Relaxed crystal structures

ScZrN (P-6m2), relaxed in r2SCAN+rVV10:
{"group": "P-6m2", "cell": {"a": 3.181, "c": 10.815}, "sites": [["Sc", "2g", 0, 0, 0.2379], ["Zr", "1c", "1/3", "2/3", 0], ["Zr", "1d", "1/3", "2/3", 0.5], ["N", "2i", "2/3", "1/3", 0.1309]]}

ScZrN2 (R-3m), relaxed in r2SCAN+rVV10:
{"group": "R-3m", "cell": {"a": 3.204, "c": 15.709}, "sites": [["Sc", "3a", 0, 0, 0], ["Zr", "3b", 0, 0, 0.5], ["N", "6c", 0, 0, 0.2502]]}

Sc2ZrN3 (Immm), relaxed in r2SCAN+rVV10:
{"group": "Immm", "cell": {"a": 3.196, "b": 9.579, "c": 4.512}, "sites": [["Zr", "2a", 0, 0, 0], ["Sc", "4g", 0, 0.3322, 0], ["N", "2c", 0.5, 0.5, 0], ["N", "4h", 0, 0.334, 0.5]]}

ScZrN2 (P63/mmc), relaxed in r2SCAN+rVV10:
{"group": "P6_3/mmc", "cell": {"a": 3.171, "c": 10.691}, "sites": [["Sc", "2a", 0, 0, 0], ["Zr", "2d", "1/3", "2/3", 0.75], ["N", "4f", "1/3", "2/3", 0.1203]]}

ScZrN2 (P63/mmc), relaxed in PBEsol:
{"group": "P6_3/mmc", "cell": {"a": 3.155, "c": 10.608}, "sites": [["Sc", "2a", 0, 0, 0], ["Zr", "2d", "1/3", "2/3", 0.75], ["N", "4f", "1/3", "2/3", 0.1212]]}

ScZr2N3 (P63/mmc), relaxed in r2SCAN+rVV10:
{"group": "P6_3/mmc", "cell": {"a": 3.2, "c": 16.117}, "sites": [["Sc", "2a", 0, 0, 0], ["Zr", "4f", "1/3", "2/3", 0.6614], ["N", "4f", "1/3", "2/3", 0.0814], ["N", "2b", 0, 0, 0.25]]}

ZrN (P63/mmc), relaxed in r2SCAN+rVV10:
{"group": "P6_3/mmc", "cell": {"a": 3.209, "c": 10.773}, "sites": [["Zr", "2a", 0, 0, 0], ["Zr", "2d", "1/3", "2/3", 0.75], ["N", "4f", "1/3", "2/3", 0.1185]]}

Sc3Zr2N5 (I4/mmm), relaxed in r2SCAN+rVV10:
{"group": "I4/mmm", "cell": {"a": 3.201, "c": 22.57}, "sites": [["Sc", "2a", 0, 0, 0], ["Sc", "4e", 0, 0, 0.2016], ["Zr", "4e", 0, 0, 0.3995], ["N", "4e", 0, 0, 0.1005], ["N", "4e", 0, 0, 0.3001], ["N", "2b", 0, 0, 0.5]]}

ZrN (P63/mmc), relaxed in r2SCAN+rVV10:
{"group": "P6_3/mmc", "cell": {"a": 3.18, "c": 5.475}, "sites": [["N", "2a", 0, 0, 0], ["Zr", "2c", "1/3", "2/3", 0.25]]}

ZrN (P63/mmc), relaxed in PBEsol:
{"group": "P6_3/mmc", "cell": {"a": 3.163, "c": 5.44}, "sites": [["N", "2a", 0, 0, 0], ["Zr", "2c", "1/3", "2/3", 0.25]]}

ScZr7N8 (P-6m2), relaxed in r2SCAN+rVV10:
{"group": "P-6m2", "cell": {"a": 6.346, "c": 5.462}, "sites": [["Sc", "1a", 0, 0, 0], ["Zr", "3j", 0.4989, 0.5011, 0], ["Zr", "1d", "1/3", "2/3", 0.5], ["Zr", "3k", 0.8343, 0.1657, 0.5], ["N", "6n", 0.1667, 0.8333, 0.2495], ["N", "2i", "2/3", "1/3", 0.2484]]}

ZrN (R-3m), relaxed in r2SCAN+rVV10:
{"group": "R-3m", "cell": {"a": 3.191, "c": 40.818}, "sites": [["Zr", "3a", 0, 0, 0], ["Zr", "6c", 0, 0, 0.2671], ["Zr", "6c", 0, 0, 0.1333], ["N", "6c", 0, 0, 0.365], ["N", "6c", 0, 0, 0.433], ["N", "3b", 0, 0, 0.5]]}

ZrN (P63/mmc), relaxed in r2SCAN+rVV10:
{"group": "P6_3/mmc", "cell": {"a": 3.214, "c": 16.102}, "sites": [["Zr", "2b", 0, 0, 0.25], ["Zr", "4f", "1/3", "2/3", 0.0833], ["N", "2a", 0, 0, 0], ["N", "4f", "1/3", "2/3", 0.6632]]}

ZrN (P-3m1), relaxed in r2SCAN+rVV10:
{"group": "P-3m1", "cell": {"a": 3.195, "c": 54.271}, "sites": [["N", "1a", 0, 0, 0], ["Zr", "2d", "1/3", "2/3", 0.0247], ["N", "2d", "1/3", "2/3", 0.9509], ["Zr", "2c", 0, 0, 0.0736], ["N", "2d", "1/3", "2/3", 0.0987], ["Zr", "2d", "1/3", "2/3", 0.8768], ["N", "2c", 0, 0, 0.1468], ["Zr", "2d", "1/3", "2/3", 0.1728], ["N", "2c", 0, 0, 0.1979], ["Zr", "2d", "1/3", "2/3", 0.7768], ["N", "2c", 0, 0, 0.2483], ["Zr", "2d", "1/3", "2/3", 0.2734], ["N", "2c", 0, 0, 0.2986], ["Zr", "2d", "1/3", "2/3", 0.6762], ["N", "2c", 0, 0, 0.349], ["Zr", "2d", "1/3", "2/3", 0.3741], ["N", "2c", 0, 0, 0.3993], ["Zr", "2d", "1/3", "2/3", 0.5755], ["N", "2c", 0, 0, 0.4497], ["Zr", "2d", "1/3", "2/3", 0.4748], ["N", "1b", 0, 0, 0.5]]}

ZrN (P-3m1), relaxed in PBEsol:
{"group": "P-3m1", "cell": {"a": 3.178, "c": 53.934}, "sites": [["N", "1a", 0, 0, 0], ["Zr", "2d", "1/3", "2/3", 0.0247], ["N", "2d", "1/3", "2/3", 0.9508], ["Zr", "2c", 0, 0, 0.0737], ["N", "2d", "1/3", "2/3", 0.0987], ["Zr", "2d", "1/3", "2/3", 0.8768], ["N", "2c", 0, 0, 0.1472], ["Zr", "2d", "1/3", "2/3", 0.1729], ["N", "2c", 0, 0, 0.198], ["Zr", "2d", "1/3", "2/3", 0.7767], ["N", "2c", 0, 0, 0.2484], ["Zr", "2d", "1/3", "2/3", 0.2735], ["N", "2c", 0, 0, 0.2987], ["Zr", "2d", "1/3", "2/3", 0.6761], ["N", "2c", 0, 0, 0.3491], ["Zr", "2d", "1/3", "2/3", 0.3742], ["N", "2c", 0, 0, 0.3994], ["Zr", "2d", "1/3", "2/3", 0.5755], ["N", "2c", 0, 0, 0.4497], ["Zr", "2d", "1/3", "2/3", 0.4748], ["N", "1b", 0, 0, 0.5]]}
